Relaxed surfaces of GeO2 (P42/mnm)

Miller indices refer to the conventional cell with roughly a = 4.4 Å, c = 2.9 Å. A slab's termination, or an adsorbate's site, needn't be the most stable one. Unless it was free, the lattice is the bulk crystal's, which may come from another functional.

A (101) slab with Ge2 beyond the crystal's formula (10 Ge and 16 O atoms), relaxed in r2SCAN+rVV10:
26
Lattice="4.3972 0 0 0 5.2503 0 0 0 23.5111" pbc="T T F"
Ge 0.005 1.466 6.928
Ge 2.194 4.091 6.928
O 1.394 0.431 7.653
O 0.805 3.056 7.653
O 3.521 1.647 8.617
O 3.075 4.272 8.617
Ge 2.208 0.501 9.355
Ge 4.388 3.126 9.355
O 1.341 2.004 10.082
O 0.858 4.629 10.082
O 3.057 0.58 11.024
O 3.539 3.206 11.024
Ge 2.199 2.078 11.756
Ge 0 4.703 11.756
O 0.859 0.95 12.487
O 1.34 3.576 12.487
O 3.057 2.152 13.43
O 3.539 4.777 13.43
Ge 0.01 1.03 14.156
Ge 2.189 3.655 14.156
O 0.877 2.509 14.895
O 1.322 5.134 14.895
O 3.592 1.1 15.858
O 3.003 3.725 15.858
Ge 2.203 0.064 16.583
Ge 4.393 2.69 16.583

A (101) slab (20 Ge and 40 O atoms), relaxed in r2SCAN+rVV10:
60
Lattice="5.2503 0 0 0 8.7944 0 0 0 26.8476" pbc="T T F"
O 5.13 6.849 7.222
O 3.153 0.467 7.498
O 0.695 0.764 7.641
O 2.044 5.192 7.774
Ge 4.624 8.47 7.844
Ge 0.877 6.298 8.551
Ge 1.98 0.593 8.86
Ge 2.96 4.239 8.902
O 4.642 3.821 9.155
O 2.04 2.819 9.284
O 2.014 7.519 9.302
O 4.694 7.78 9.475
O 0.7 5.664 10.248
O 3.213 0.901 10.278
O 0.748 1.115 10.276
O 3.187 5.331 10.358
Ge 2.044 2.193 11.048
Ge 4.723 4.394 10.959
Ge 4.677 8.783 10.981
Ge 2.074 6.662 11.078
O 3.568 3.089 11.732
O 0.938 3.518 11.719
O 3.545 7.491 11.806
O 0.912 7.868 11.81
O 4.797 0.883 12.639
O 2.167 1.338 12.698
O 4.803 5.269 12.651
O 2.155 5.72 12.718
Ge 1.02 0 13.424
Ge 3.652 2.211 13.399
Ge 1.02 4.397 13.424
Ge 3.639 6.584 13.449
O 5.136 3.074 14.129
O 5.124 7.456 14.149
O 2.488 3.526 14.197
O 2.494 7.911 14.209
O 1.129 0.927 15.037
O 3.746 1.303 15.042
O 1.103 5.277 15.128
O 3.723 5.705 15.116
Ge 5.217 2.132 15.77
Ge 5.247 6.601 15.8
Ge 2.614 0.012 15.867
Ge 2.568 4.4 15.889
O 4.104 3.463 16.49
O 1.341 3.13 16.6
O 1.293 7.679 16.572
O 4.078 7.894 16.57
O 2.597 1.015 17.373
O 0.027 1.275 17.546
O 0.001 5.975 17.564
O 2.649 4.973 17.693
Ge 4.332 4.555 17.945
Ge 0.061 8.201 17.988
Ge 1.164 2.497 18.297
Ge 2.667 0.324 19.004
O 5.248 3.602 19.073
O 1.346 8.03 19.206
O 4.138 8.328 19.35
O 2.161 1.946 19.626

A (101) slab with O6 beyond the crystal's formula (16 Ge and 38 O atoms), relaxed in r2SCAN+rVV10:
54
Lattice="6.8485 0 0 1.2019 6.7422 0 0 0 24.4449" pbc="T T F"
O 7.2 5.875 6.914
O 1.592 6.108 6.875
O 3.518 1.395 7.08
O 4.877 1.272 7.213
O 0.609 1.696 7.827
O 4.77 5.166 7.834
O 2.388 3.783 7.866
Ge 2.333 2.072 8.529
Ge 3.078 5.232 8.623
Ge 5.856 2.009 8.661
Ge 6.327 5.318 8.667
O 2.325 0.251 9.296
O 6.439 3.633 9.32
O 4.132 2.327 9.389
O 1.235 5.697 9.352
O 5.91 6.18 10.241
O 6.422 1.408 10.314
O 1.902 2.692 10.298
O 3.614 4.773 10.329
Ge 3.608 2.996 11.03
Ge 7.053 3.006 11.04
Ge 4.167 6.439 10.994
Ge 7.642 6.388 11.001
O 7.613 4.641 11.739
O 3.59 1.266 11.787
O 5.319 3.329 11.752
O 2.472 6.709 11.762
O 5.941 0.337 12.682
O 0.801 2.405 12.706
O 3.094 3.717 12.693
O 4.823 5.78 12.658
Ge 0.772 0.658 13.444
Ge 1.36 4.04 13.405
Ge 4.805 4.05 13.415
Ge 4.246 0.607 13.451
O 4.8 2.273 14.116
O 6.511 4.354 14.147
O 1.991 5.638 14.131
O 2.503 0.866 14.204
O 4.886 0.053 15.149
O 0.329 1.349 15.092
O 1.974 3.413 15.124
O 4.281 4.719 15.056
Ge 2.086 1.728 15.778
Ge 5.336 1.814 15.822
Ge 2.557 5.037 15.784
Ge 6.081 4.974 15.916
O 3.643 1.88 16.611
O 6.025 3.263 16.579
O 0.955 5.35 16.618
O 3.536 5.774 17.232
O 4.895 5.651 17.364
O 1.213 1.171 17.53
O 6.822 0.938 17.57
